Relaxed point defects in MgGeAl2P4 (I-42m)

Each is one defect in a periodic cell, named by the atoms that it adds and removes. Nearby atoms may have rearranged, and its site needn't be the most stable one. Unless it was free, the lattice is the bulk crystal's, which may come from another functional.

One P vacancy (Al12Ge6Mg6P23, charge +3), relaxed in r2SCAN:
47
Lattice="2.8007 -8.4022 -5.4172 2.8007 8.4022 -5.4172 8.4022 -2.8007 5.4172" pbc="T T T"
Al 5.622 -2.791 -8.197
Al 8.704 -0.385 -7.77
Al 5.242 3.105 -7.802
P 4.249 -4.264 -6.892
P 6.887 -1.361 -6.778
P 4.289 1.265 -6.846
Ge 5.867 -5.348 -5.78
Ge 5.625 0.031 -5.385
Ge 11.204 -0.007 -5.369
Mg 8.406 2.805 -5.379
Ge 5.612 5.613 -5.382
Mg 8.379 -2.862 -5.339
P 4.27 -1.301 -4.06
P 6.804 -4.402 -3.976
P 12.499 -4.289 -4.004
P 9.868 -1.32 -4.01
P 6.953 1.32 -4.012
P 4.293 4.272 -4.039
Al 2.773 0.003 -2.779
Al 8.435 -5.669 -2.738
Al 5.551 -2.758 -2.739
Al 11.154 -2.822 -2.724
Al 8.413 0.002 -2.688
Al 5.668 2.836 -2.747
P 4.161 1.446 -1.475
P 9.742 -9.669 -1.377
P 7.089 -7.07 -1.355
P 4.145 -4.102 -1.364
P 9.684 -4.146 -1.43
P 1.531 -1.456 -1.377
P 7.07 -1.503 -1.436
P 9.746 1.493 -1.404
P 7.082 4.141 -1.372
Mg 11.036 5.441 -0.153
Mg 11.219 -5.558 -0.048
Ge 8.373 -2.823 -0.038
Mg 5.651 0.01 -0.036
Mg 11.185 -0.012 -0.006
Ge 8.411 2.789 -0.021
P 9.708 -1.506 1.34
P 9.717 -7.006 1.361
P 7.08 -4.108 1.401
P 4.193 -1.48 1.37
P 7.099 1.467 1.362
Al 8.403 -0.037 2.63
Al 8.394 -5.55 2.722
Al 5.639 -2.809 2.737

One P vacancy (Al12Ge6Mg6P23, charge -3), loosely relaxed in r2SCAN:
47
Lattice="2.8007 -8.4022 -5.4172 2.8007 8.4022 -5.4172 8.4022 -2.8007 5.4172" pbc="T T T"
Al 5.574 -2.77 -8.128
P 4.308 -4.27 -6.86
P 6.952 -1.35 -6.807
P 4.269 1.332 -6.813
Ge 5.6 -0.03 -5.459
Mg 8.286 -2.923 -5.382
Ge 11.174 0.006 -5.423
Mg 2.828 2.816 -5.403
Ge 5.245 -5.967 -5.235
Mg 3.253 -7.954 -4.963
P 12.633 -4.142 -4.083
P 4.271 -1.358 -4.053
P 6.96 1.32 -4.076
P 6.767 -4.465 -4.033
P 9.841 -1.368 -4.029
P 4.306 4.318 -4.021
Al 5.457 -8.364 -2.978
Al 2.86 -5.733 -2.987
Al 8.336 -5.633 -2.721
Al 5.584 -2.877 -2.749
Al 11.219 -2.812 -2.708
Al 2.864 0.012 -2.696
Al 8.406 0.005 -2.723
Al 5.625 2.782 -2.737
P 7.014 -7.165 -1.495
P 4.057 -4.182 -1.498
P 4.16 1.515 -1.452
P 9.709 -4.155 -1.41
P 7.068 -1.503 -1.428
P 9.728 1.51 -1.378
P 7.102 4.138 -1.399
P 9.858 -9.722 -1.274
P 1.482 -1.348 -1.284
Mg 5.614 -5.601 -0.103
Mg 5.576 0.028 -0.054
Mg 11.196 -5.692 -0.027
Ge 2.853 -2.792 -0.012
Ge 8.415 -2.796 -0.01
Ge 8.442 2.869 0.029
P 9.635 -7.049 1.446
P 7.077 -4.115 1.386
P 4.2 -1.506 1.42
P 9.727 -1.473 1.401
P 7.08 1.508 1.376
Al 8.41 0.059 2.724
Al 8.417 -5.522 2.766
Al 5.678 -2.763 2.771

One P vacancy (Al12Ge6Mg6P23, charge +1), loosely relaxed in r2SCAN:
47
Lattice="2.8007 -8.4022 -5.4172 2.8007 8.4022 -5.4172 8.4022 -2.8007 5.4172" pbc="T T T"
Al 5.584 -2.846 -8.134
Al 8.655 -0.292 -7.905
Al 5.312 3.054 -7.904
P 4.282 -4.332 -6.834
P 6.899 -1.322 -6.827
P 4.277 1.289 -6.841
Mg 8.333 -2.896 -5.387
Ge 5.62 0.019 -5.394
Ge 11.197 -0.022 -5.413
Mg 8.391 2.795 -5.404
Ge 5.596 5.613 -5.398
Mg 2.992 -8.218 -5.345
Ge 5.337 -5.871 -5.348
P 6.782 -4.421 -4.072
P 4.273 -1.335 -4.072
P 12.616 -4.221 -4.048
P 9.857 -1.336 -4.043
P 6.926 1.334 -4
P 4.298 4.281 -4.017
Al 8.385 -5.595 -2.788
Al 5.613 -2.823 -2.783
Al 11.188 -2.827 -2.762
Al 2.837 0.005 -2.737
Al 8.412 0.002 -2.711
Al 5.588 2.802 -2.675
P 9.703 -4.132 -1.456
P 9.779 -9.695 -1.367
P 7.094 -7.062 -1.401
P 4.136 -4.101 -1.396
P 7.082 -1.505 -1.447
P 1.508 -1.429 -1.363
P 4.088 1.484 -1.404
P 9.748 1.494 -1.41
P 7.097 4.14 -1.399
Mg 11.232 -5.596 -0.11
Mg 5.645 0.05 -0.092
Ge 8.411 -2.801 -0.042
Mg 11.188 0.004 0.017
Ge 8.453 2.844 -0.019
P 9.702 -7.006 1.34
P 4.221 -1.488 1.342
P 7.108 1.514 1.347
P 7.089 -4.112 1.367
P 9.717 -1.499 1.376
Al 8.396 -5.534 2.732
Al 5.668 -2.811 2.74
Al 8.408 0.029 2.665

One P vacancy (Al12Ge6Mg6P23, charge -1), loosely relaxed in r2SCAN:
47
Lattice="2.8007 -8.4022 -5.4172 2.8007 8.4022 -5.4172 8.4022 -2.8007 5.4172" pbc="T T T"
Al 5.599 -2.749 -8.175
Al 8.185 0.115 -8.051
Al 5.714 2.554 -8.037
P 4.275 -4.234 -6.957
P 6.91 -1.376 -6.739
P 4.226 1.263 -6.723
Ge 5.321 -5.868 -5.575
Ge 5.571 -0.067 -5.369
Ge 11.211 -0.022 -5.393
Mg 2.806 2.837 -5.374
Mg 8.324 -2.926 -5.348
Mg 3.194 -7.986 -5.184
P 6.736 -4.482 -4.103
P 12.647 -4.127 -4.103
P 4.241 -1.406 -4.03
P 9.862 -1.364 -4.01
P 6.943 1.29 -4.033
P 4.322 4.333 -4.035
Al 8.329 -5.625 -2.775
Al 5.591 -2.905 -2.757
Al 5.647 2.822 -2.754
Al 11.21 -2.84 -2.712
Al 2.829 -0.006 -2.746
Al 8.405 -0.017 -2.701
P 4.162 1.502 -1.532
P 7.071 -7.099 -1.399
P 4.125 -4.16 -1.384
P 9.688 -4.174 -1.436
P 7.051 -1.529 -1.432
P 9.75 1.496 -1.405
P 7.1 4.171 -1.417
P 9.825 -9.689 -1.338
P 1.487 -1.374 -1.318
Mg 11.188 -5.687 -0.06
Mg 5.578 0.041 -0.082
Mg 5.632 -5.605 0.015
Ge 8.4 -2.819 -0.027
Ge 2.837 -2.749 -0.003
Ge 8.472 2.891 -0.029
P 7.084 1.543 1.309
P 7.094 -4.11 1.424
P 9.707 -1.485 1.371
P 4.073 -1.344 1.43
P 9.816 -7.186 1.46
Al 8.38 0.062 2.639
Al 8.475 -5.581 2.75
Al 5.629 -2.709 2.745

One P vacancy (Al12Ge6Mg6P23, charge +2, atomic moments summing to 0.4 μB), loosely relaxed in r2SCAN:
47
Lattice="2.8007 -8.4022 -5.4172 2.8007 8.4022 -5.4172 8.4022 -2.8007 5.4172" pbc="T T T"
Al 5.608 -2.823 -8.164
Al 8.696 -0.35 -7.821
Al 5.265 3.087 -7.836
P 4.259 -4.281 -6.88
P 6.894 -1.341 -6.807
P 4.28 1.273 -6.84
Ge 5.585 -5.625 -5.547
Mg 8.361 -2.877 -5.376
Ge 5.625 0.021 -5.388
Ge 11.197 -0.013 -5.382
Mg 8.398 2.797 -5.392
Ge 5.609 5.614 -5.387
P 4.274 -1.324 -4.069
P 6.818 -4.383 -4.021
P 12.55 -4.264 -4.019
P 9.859 -1.332 -4.026
P 6.94 1.326 -4.004
P 4.299 4.277 -4.03
Al 8.41 -5.623 -2.762
Al 5.589 -2.79 -2.757
Al 2.814 0.003 -2.76
Al 11.167 -2.826 -2.742
Al 8.413 0.002 -2.698
Al 5.633 2.826 -2.712
P 4.14 1.464 -1.461
P 9.753 -9.67 -1.378
P 7.099 -7.064 -1.375
P 4.142 -4.1 -1.377
P 9.692 -4.134 -1.437
P 7.081 -1.503 -1.438
P 1.527 -1.449 -1.377
P 9.744 1.496 -1.403
P 7.097 4.143 -1.389
Mg 11.223 -5.579 -0.081
Mg 5.646 0.032 -0.073
Ge 8.395 -2.806 -0.034
Mg 11.185 -0.003 0.01
Ge 8.425 2.815 -0.016
P 9.71 -7.006 1.355
P 7.084 -4.112 1.382
P 4.213 -1.48 1.356
P 9.714 -1.5 1.366
P 7.093 1.49 1.352
Al 8.404 0.008 2.645
Al 8.391 -5.543 2.728
Al 5.659 -2.81 2.735
Mg 8.365 -2.835 5.346

One P vacancy (Al12Ge6Mg6P23, charge -2, atomic moments summing to 0.4 μB), loosely relaxed in r2SCAN:
47
Lattice="2.8007 -8.4022 -5.4172 2.8007 8.4022 -5.4172 8.4022 -2.8007 5.4172" pbc="T T T"
Al 5.596 -2.751 -8.15
Al 8.215 0.029 -8.248
Al 5.627 2.604 -8.232
P 4.289 -4.245 -6.917
P 6.933 -1.366 -6.758
P 4.228 1.3 -6.748
Ge 5.323 -5.888 -5.477
Mg 8.32 -2.914 -5.356
Ge 5.583 -0.043 -5.411
Ge 11.188 0 -5.417
Mg 2.806 2.83 -5.372
Mg 3.272 -7.927 -5.009
P 6.761 -4.466 -4.083
P 12.646 -4.132 -4.09
P 6.951 1.307 -4.05
P 4.255 -1.381 -4.041
P 9.86 -1.359 -4.015
P 4.32 4.33 -4.028
Al 8.323 -5.637 -2.753
Al 5.582 -2.899 -2.758
Al 11.216 -2.828 -2.706
Al 2.839 -0.003 -2.719
Al 8.406 -0.007 -2.709
Al 5.645 2.813 -2.746
P 7.024 -7.145 -1.467
P 4.077 -4.19 -1.46
P 4.173 1.504 -1.5
P 9.689 -4.167 -1.431
P 7.058 -1.524 -1.434
P 9.736 1.505 -1.386
P 7.107 4.156 -1.4
P 9.854 -9.712 -1.285
P 1.479 -1.347 -1.284
Mg 5.617 -5.61 -0.056
Mg 5.583 0.025 -0.064
Mg 11.187 -5.679 -0.046
Ge 2.854 -2.773 -0.019
Ge 8.404 -2.813 -0.018
Ge 8.46 2.88 0.01
P 7.081 1.52 1.346
P 9.703 -7.09 1.446
P 7.08 -4.121 1.401
P 4.163 -1.453 1.424
P 9.708 -1.483 1.393
Al 8.385 0.051 2.689
Al 8.44 -5.54 2.765
Al 5.671 -2.743 2.765

One Mg vacancy (Al12Ge6Mg5P24, charge -2), relaxed in r2SCAN:
47
Lattice="2.8007 -8.4022 -5.4172 2.8007 8.4022 -5.4172 8.4022 -2.8007 5.4172" pbc="T T T"
Al 5.555 -2.763 -8.179
P 4.293 -4.287 -6.824
P 6.924 -1.322 -6.832
P 4.282 1.323 -6.825
Ge 5.558 -5.641 -5.381
Mg 8.415 -2.793 -5.437
Ge 5.6 -0.007 -5.428
Mg 2.805 2.802 -5.416
P 4.184 -7.026 -4.144
P 12.62 -4.188 -4.127
P 6.933 -4.277 -4.036
P 4.271 -1.318 -4.009
P 9.9 -1.315 -4.029
P 6.92 1.322 -4.015
P 4.289 4.293 -4.024
Al 5.557 -8.361 -2.774
Al 2.844 -5.652 -2.78
Al 11.255 -2.841 -2.767
Al 8.399 -5.613 -2.713
Al 5.599 -2.819 -2.712
Al 2.749 -0.045 -2.653
Al 8.421 0.001 -2.71
Al 5.596 2.81 -2.697
P 7.066 -7.087 -1.408
P 4.116 -4.143 -1.408
P 9.734 -4.118 -1.41
P 7.082 -1.48 -1.396
P 4.11 1.479 -1.393
P 9.722 1.494 -1.388
P 7.104 4.117 -1.397
P 9.817 -9.82 -1.283
P 1.389 -1.39 -1.284
Ge 8.445 -8.431 -0.054
Ge 2.774 -2.766 -0.051
Mg 5.61 -5.597 -0.003
Mg 11.202 -5.621 -0.003
Ge 8.409 -2.807 0.008
Mg 5.586 -0.005 0.016
Ge 8.439 2.835 0.054
P 9.713 -7.085 1.407
P 7.085 -4.123 1.414
P 4.115 -1.496 1.409
P 9.725 -1.476 1.41
P 7.088 1.462 1.406
Al 8.455 -5.563 2.761
Al 5.647 -2.75 2.756
Al 8.359 -0.047 2.772

One Mg vacancy (Al12Ge6Mg5P24, charge -1, atomic moments summing to 0.5 μB), loosely relaxed in r2SCAN:
47
Lattice="2.8007 -8.4022 -5.4172 2.8007 8.4022 -5.4172 8.4022 -2.8007 5.4172" pbc="T T T"
Al 5.59 -2.749 -8.21
P 4.314 -4.245 -6.831
P 6.918 -1.313 -6.843
P 4.277 1.323 -6.836
Mg 8.406 -2.794 -5.453
Ge 5.588 -5.61 -5.403
Mg 2.803 -2.803 -5.418
Ge 5.591 -0.005 -5.432
Mg 2.806 2.795 -5.417
P 4.19 -6.976 -4.166
P 12.581 -4.194 -4.152
P 6.94 -4.273 -4.029
P 4.274 -1.316 -4.005
P 9.872 -1.319 -4.026
P 6.919 1.318 -4.027
P 4.296 4.284 -4.032
Al 5.551 -8.387 -2.795
Al 2.82 -5.633 -2.773
Al 11.236 -2.822 -2.766
Al 8.408 -5.61 -2.712
Al 5.6 -2.815 -2.71
Al 8.4 -0.002 -2.706
Al 5.591 2.792 -2.709
Al 8.436 5.588 -2.656
Al 2.758 -0.049 -2.64
P 7.068 -7.102 -1.435
P 4.127 -4.154 -1.414
P 9.733 -4.117 -1.408
P 7.079 -1.485 -1.388
P 4.116 1.476 -1.389
P 9.722 1.479 -1.392
P 7.087 4.087 -1.388
P 9.768 -9.758 -1.294
P 1.402 -1.389 -1.247
Ge 8.406 -8.399 0.005
Mg 5.617 -5.606 -0.002
Ge 2.791 -2.788 -0.043
Ge 8.411 -2.803 0.013
Mg 5.588 -0.011 0.018
Ge 8.428 2.796 0.038
P 9.71 -7.059 1.415
P 7.1 -4.136 1.42
P 4.128 -1.51 1.416
P 9.739 -1.488 1.418
P 7.091 1.439 1.43
Al 8.456 -5.558 2.79
Al 8.43 -0.029 2.772

One Al vacancy (Al11Ge6Mg6P24, charge -3), relaxed in r2SCAN:
47
Lattice="2.8007 -8.4022 -5.4172 2.8007 8.4022 -5.4172 8.4022 -2.8007 5.4172" pbc="T T T"
Al 5.608 -2.827 -8.136
P 4.373 1.334 -6.927
P 4.306 -4.299 -6.778
P 6.918 -1.334 -6.825
Ge 5.504 -0.01 -5.474
Mg 2.894 2.755 -5.541
Ge 5.608 -5.697 -5.367
Mg 8.398 -2.795 -5.421
Mg 2.846 -8.308 -5.318
Mg 2.756 -2.901 -5.297
P 6.919 1.296 -4.079
P 4.303 4.293 -4.07
P 6.927 -4.267 -4.017
P 12.515 -4.279 -4.011
P 4.299 -1.368 -3.988
P 9.894 -1.341 -4.023
P 4.244 -6.81 -3.928
Al 5.54 -8.35 -2.779
Al 5.624 2.796 -2.769
Al 8.364 -5.609 -2.69
Al 2.807 -0.026 -2.715
Al 8.412 0.005 -2.747
Al 5.563 -2.853 -2.613
Al 11.233 -2.787 -2.622
P 4.009 -4.158 -1.495
P 7.03 -7.087 -1.409
P 9.73 -4.169 -1.371
P 7.112 -1.47 -1.404
P 1.44 -1.441 -1.375
P 4.166 1.477 -1.442
P 9.729 1.492 -1.418
P 7.091 4.122 -1.407
P 9.705 -9.687 -1.348
Mg 5.514 -5.535 -0.102
Ge 2.881 -2.791 -0.065
Ge 8.413 -2.807 0.004
Mg 5.601 -0.013 -0.005
Ge 8.414 2.787 0
Ge 8.401 -8.287 0.064
P 7.046 -4.103 1.386
P 4.117 -1.451 1.426
P 9.751 -1.452 1.381
P 7.077 1.475 1.413
P 9.734 -7.157 1.529
Al 8.426 -5.604 2.637
Al 5.611 -2.757 2.716
Al 8.416 -0.006 2.741

One Al vacancy (Al11Ge6Mg6P24, charge -2, atomic moments summing to 0.5 μB), relaxed in r2SCAN:
47
Lattice="2.8007 -8.4022 -5.4172 2.8007 8.4022 -5.4172 8.4022 -2.8007 5.4172" pbc="T T T"
Al 5.618 -2.823 -8.136
P 4.307 1.353 -6.924
P 4.336 -4.321 -6.794
P 6.917 -1.319 -6.827
Ge 5.526 0.034 -5.498
Mg 2.862 2.754 -5.488
Ge 5.634 -5.703 -5.376
Mg 2.866 -2.863 -5.359
Mg 8.394 -2.791 -5.425
Ge 11.2 0.04 -5.361
Mg 2.853 -8.31 -5.281
P 6.925 1.313 -4.085
P 4.305 4.296 -4.066
P 6.936 -4.273 -4.016
P 12.515 -4.285 -4.001
P 9.891 -1.352 -4.001
P 4.319 -1.329 -4.009
P 4.28 -6.804 -3.915
Al 5.563 -8.371 -2.775
Al 5.624 2.8 -2.766
Al 8.37 -5.621 -2.691
Al 2.809 -0.017 -2.721
Al 8.4 0.004 -2.746
Al 11.178 2.834 -2.686
Al 5.57 -2.842 -2.646
Al 11.218 -2.819 -2.616
P 3.959 -4.139 -1.55
P 7.045 -7.093 -1.387
P 9.72 -4.194 -1.352
P 7.107 -1.484 -1.405
P 1.446 -1.419 -1.361
P 4.174 1.468 -1.446
P 9.711 1.474 -1.391
P 7.086 4.116 -1.397
P 9.725 -9.718 -1.345
Mg 5.484 -5.547 -0.142
Ge 2.866 -2.78 -0.056
Ge 8.409 -2.819 0.007
Mg 5.609 -0.015 -0.008
Ge 8.404 2.79 0.015
P 7.03 -4.133 1.361
P 4.137 -1.465 1.422
P 9.727 -1.469 1.393
P 7.078 1.467 1.418
P 9.711 -7.034 1.452
Al 5.61 -2.784 2.722
Al 8.415 -0.007 2.744

One Ge vacancy (Al12Ge5Mg6P24, charge -4), relaxed in r2SCAN:
47
Lattice="2.8007 -8.4022 -5.4172 2.8007 8.4022 -5.4172 8.4022 -2.8007 5.4172" pbc="T T T"
Mg 5.584 0.011 -10.76
Al 5.747 -2.747 -8.13
Al 8.354 -0.123 -8.125
Al 5.473 2.754 -8.106
P 4.317 -4.23 -6.837
P 6.851 -1.235 -6.837
P 4.347 1.239 -6.831
Mg 8.282 -2.691 -5.514
Mg 2.907 2.671 -5.492
Ge 5.6 -5.593 -5.42
Mg 2.914 -2.671 -5.37
Ge 5.606 5.533 -5.414
Mg 8.3 2.667 -5.317
P 9.812 -1.29 -4.071
P 4.293 -6.901 -3.997
P 12.503 -4.275 -3.971
P 6.898 -4.234 -4.013
P 4.359 -1.238 -4.01
P 6.832 1.208 -4.017
P 4.302 4.195 -4.032
Al 8.387 -5.57 -2.719
Al 5.471 -2.757 -2.716
Al 11.226 -2.648 -2.704
Al 2.852 -0.128 -2.716
Al 8.364 0.112 -2.743
Al 5.727 2.739 -2.742
Al 11.207 2.78 -2.687
Al 8.399 5.586 -2.719
P 9.723 -9.712 -1.396
P 7.052 -7.081 -1.444
P 4.114 -4.207 -1.379
P 9.747 -4.095 -1.426
P 7.113 -1.502 -1.426
P 4.105 1.5 -1.421
P 1.44 -1.487 -1.326
P 9.77 1.449 -1.326
P 7.069 4.168 -1.34
Mg 5.625 0.008 -0.088
Ge 8.368 -8.368 -0.007
Ge 8.414 -2.801 0.001
Ge 8.437 2.833 -0.002
P 9.741 -7.008 1.322
P 4.179 -1.484 1.328
P 7.076 -4.157 1.387
P 9.749 -1.502 1.433
P 7.085 1.485 1.383
Al 8.436 0.015 2.715

One Ge vacancy (Al12Ge5Mg6P24, charge -3, atomic moments summing to 0.5 μB), relaxed in r2SCAN:
47
Lattice="2.8007 -8.4022 -5.4172 2.8007 8.4022 -5.4172 8.4022 -2.8007 5.4172" pbc="T T T"
Mg 5.583 0.019 -10.787
Al 5.656 -2.761 -8.178
Al 8.359 -0.031 -8.168
Al 5.555 2.763 -8.144
P 6.759 -1.149 -6.918
P 4.434 1.149 -6.909
P 4.292 -4.223 -6.84
Ge 5.631 -5.56 -5.455
Mg 8.223 -2.618 -5.467
Mg 2.979 2.61 -5.439
Ge 5.6 5.542 -5.413
Mg 2.899 -2.692 -5.334
Mg 8.319 2.686 -5.293
P 4.311 -6.87 -4.064
P 12.486 -4.293 -4.037
P 6.898 -4.22 -4.008
P 9.822 -1.282 -4.037
P 4.361 -1.249 -4.007
P 6.854 1.227 -4.004
P 4.316 4.212 -4.003
Al 8.39 -5.569 -2.723
Al 5.473 -2.756 -2.702
Al 11.215 -2.74 -2.746
Al 2.859 -0.135 -2.708
Al 8.359 0.113 -2.714
Al 5.736 2.742 -2.721
Al 11.201 2.775 -2.668
Al 8.397 5.588 -2.705
P 9.721 -9.703 -1.401
P 7.054 -7.067 -1.428
P 4.124 -4.206 -1.36
P 9.746 -4.113 -1.407
P 7.113 -1.51 -1.411
P 4.115 1.498 -1.424
P 1.441 -1.488 -1.326
P 9.795 1.414 -1.306
P 7.039 4.197 -1.326
Mg 5.612 -0.004 -0.072
Ge 8.373 -8.374 -0.002
Ge 8.415 -2.805 0.014
Ge 8.405 2.802 -0.024
P 9.731 -7.036 1.36
P 7.082 -4.153 1.409
P 4.149 -1.486 1.361
P 9.764 -1.515 1.434
P 7.074 1.477 1.382
Al 8.435 0.012 2.7

One interstitial P atom (Al12Ge6Mg6P25, charge +1), loosely relaxed in r2SCAN:
49
Lattice="2.8007 -8.4022 -5.4172 2.8007 8.4022 -5.4172 8.4022 -2.8007 5.4172" pbc="T T T"
P 7.103 -0.261 -8.977
Al 5.545 -2.753 -8.179
Al 5.486 2.918 -8.039
P 4.254 -4.235 -6.854
P 6.845 -1.14 -6.902
P 4.211 1.382 -6.787
Mg 8.426 -2.72 -5.459
Ge 5.585 -5.53 -5.447
Ge 5.546 0.117 -5.37
Mg 8.365 2.831 -5.389
P 3.876 -6.653 -4.249
P 6.923 -4.218 -4.064
P 12.444 -4.237 -4.051
P 4.277 -1.288 -4.024
P 9.876 -1.238 -4.036
P 6.898 1.381 -3.978
P 4.281 4.347 -4.003
Al 8.426 -5.527 -2.742
Al 5.602 -2.769 -2.72
Al 11.17 -2.744 -2.728
Al 2.791 0.03 -2.714
Al 8.406 0.052 -2.698
Al 5.561 2.845 -2.679
Al 8.515 5.448 -2.705
Al 6.32 -8.724 -2.561
P 9.622 -9.65 -1.487
P 4.134 -4.105 -1.401
P 9.728 -4.068 -1.413
P 1.524 -1.453 -1.38
P 7.107 -1.47 -1.431
P 4.093 1.498 -1.371
P 9.708 1.533 -1.377
P 7.062 4.143 -1.39
P 7.142 -6.978 -1.335
Mg 11.023 5.574 -0.185
Mg 5.661 0.039 -0.068
Ge 8.451 -8.332 0.044
Mg 11.208 -5.54 -0.034
Ge 2.837 -2.784 0.007
Ge 8.408 -2.778 -0.004
Mg 11.161 0.067 0.047
Ge 8.345 2.813 0.014
P 4.452 -1.688 1.285
P 9.748 -6.988 1.406
P 7.168 -4.185 1.382
P 9.709 -1.459 1.407
P 7.053 1.494 1.397
Al 8.439 -5.59 2.741
Al 8.383 0.019 2.69

One interstitial P atom (Al12Ge6Mg6P25, charge +3), loosely relaxed in r2SCAN:
49
Lattice="2.8007 -8.4022 -5.4172 2.8007 8.4022 -5.4172 8.4022 -2.8007 5.4172" pbc="T T T"
Al 5.546 -2.777 -8.103
Al 8.295 0.073 -8.02
Al 5.517 2.795 -8.043
P 4.156 -4.235 -6.865
P 6.845 -1.315 -6.768
P 4.221 1.286 -6.757
Mg 8.327 -2.787 -5.394
Mg 13.902 -2.826 -5.364
Ge 5.529 -0.017 -5.351
Mg 2.804 2.842 -5.411
Ge 5.354 -5.471 -5.315
Mg 2.781 -2.803 -5.319
Mg 8.362 2.803 -5.276
P 9.954 -1.396 -4.092
P 4.156 -6.918 -3.966
P 12.408 -4.371 -4.013
P 6.851 -4.279 -4.022
P 4.271 4.375 -4.009
P 4.273 -1.324 -3.888
P 6.868 1.248 -3.866
Al 8.578 -0.119 -2.773
Al 11.173 -2.85 -2.671
Al 2.719 -0.057 -2.652
Al 11.16 2.796 -2.694
Al 5.611 2.946 -2.746
Al 8.268 -5.592 -2.64
Al 5.593 -2.857 -2.646
P 7.289 -1.676 -1.493
P 9.729 -9.69 -1.373
P 9.735 -4.207 -1.374
P 1.392 -1.474 -1.351
Mg 6.139 0.365 -1.397
P 9.686 1.462 -1.399
P 7.044 4.233 -1.44
P 7.015 -7.078 -1.289
P 4.112 -4.158 -1.331
P 3.96 1.555 -1.225
Ge 2.788 -2.764 -0.066
Ge 8.337 2.835 -0.121
Ge 8.419 -8.385 0.016
Ge 8.497 -2.877 0.058
P 4.707 0.764 0.826
P 6.882 1.436 1.291
P 7.083 -4.091 1.431
P 9.77 -1.462 1.417
P 4.091 -1.346 1.385
P 9.69 -7.084 1.457
Al 5.67 -2.711 2.692
Al 8.34 -0.062 2.662

One interstitial P atom (Al12Ge6Mg6P25, charge -1), loosely relaxed in r2SCAN:
49
Lattice="2.8007 -8.4022 -5.4172 2.8007 8.4022 -5.4172 8.4022 -2.8007 5.4172" pbc="T T T"
P 6.724 0.818 -8.84
Al 5.694 -2.56 -8.297
Al 5.554 2.709 -8.072
Al 8.554 -0.194 -7.964
P 4.42 -4.071 -7.092
P 6.969 -1.411 -6.668
P 4.168 1.34 -6.65
Ge 5.803 -5.345 -5.704
Mg 2.892 -2.979 -5.376
Ge 5.598 -0.014 -5.394
Mg 8.468 -2.838 -5.299
Ge 11.213 -0.016 -5.348
P 3.847 -6.059 -4.955
P 12.495 -4.151 -4.127
P 4.318 4.342 -4.053
P 6.999 -4.325 -3.978
P 4.3 -1.367 -4.004
P 6.957 1.309 -4.032
P 9.894 -1.317 -3.933
Al 5.643 2.819 -2.773
Al 8.444 -5.661 -2.666
Al 5.636 -2.843 -2.722
Al 2.823 -0.023 -2.718
Al 8.401 0.002 -2.668
Al 11.154 2.799 -2.679
Al 8.374 5.578 -2.734
Al 11.21 -2.806 -2.632
P 9.628 -9.706 -1.453
P 4.21 1.48 -1.474
P 4.141 -4.165 -1.444
P 1.498 -1.484 -1.41
P 7.099 -1.52 -1.378
P 7.057 4.122 -1.394
P 7.12 -7.116 -1.343
P 9.77 -4.198 -1.327
P 9.694 1.495 -1.337
Ge 2.838 -2.823 -0.067
Mg 5.6 -5.629 -0.039
Ge 8.416 -2.851 0.028
Mg 5.636 0.006 0.001
Ge 8.366 2.817 0.038
Mg 11.128 0.041 0.129
P 4.168 -1.522 1.341
P 7.052 -4.151 1.403
P 7.097 1.448 1.429
P 9.677 -7.084 1.484
P 9.7 -1.517 1.459
Al 8.451 -0.002 2.8
Mg 8.396 -2.745 5.279

One interstitial P atom (Al12Ge6Mg6P25, charge -3), loosely relaxed in r2SCAN:
49
Lattice="2.8007 -8.4022 -5.4172 2.8007 8.4022 -5.4172 8.4022 -2.8007 5.4172" pbc="T T T"
Al 5.588 -2.855 -8.192
Al 8.41 -0.049 -8.139
P 4.337 -4.345 -6.867
P 6.932 -1.389 -6.845
P 4.243 1.291 -6.843
Ge 5.61 -0.032 -5.455
Ge 5.601 -5.651 -5.423
Mg 8.425 -2.884 -5.421
Ge 11.178 -0.016 -5.432
Mg 8.341 2.834 -5.236
P 12.524 -4.338 -4.089
P 4.271 -1.377 -4.095
P 4.262 -6.994 -4.045
P 6.811 -4.225 -4.018
P 9.882 -1.363 -4.031
P 6.875 1.277 -3.984
P 4.293 4.225 -4.036
P 9.549 -6.535 -3.537
Al 11.189 -2.877 -2.767
Al 2.8 -5.632 -2.742
Al 5.564 -2.777 -2.715
Al 2.998 -0.037 -2.662
Al 8.494 0.043 -2.687
Al 5.59 2.783 -2.676
Al 8.405 5.56 -2.705
Al 8.033 -5.402 -2.409
P 9.942 1.658 -1.786
P 9.696 -9.714 -1.43
P 4.142 -4.168 -1.395
P 9.64 -4.028 -1.364
P 1.591 -1.483 -1.442
P 7.068 -1.431 -1.435
P 7.111 4.064 -1.405
P 4.262 1.429 -1.269
P 6.877 -7.101 -1.23
Mg 11.218 -5.6 -0.221
Mg 11.147 0.07 -0.113
Ge 2.829 -2.832 -0.001
Ge 8.468 -2.646 0.047
Ge 8.389 2.582 0.012
Mg 5.937 0.138 0.236
P 8.781 0.323 0.505
P 9.862 -7.097 1.227
P 7.141 -4.037 1.343
P 4.203 -1.469 1.362
P 9.816 -1.603 1.645
Al 8.609 -5.506 2.459
Al 8.213 0.206 2.711
Mg 8.393 -2.856 5.305
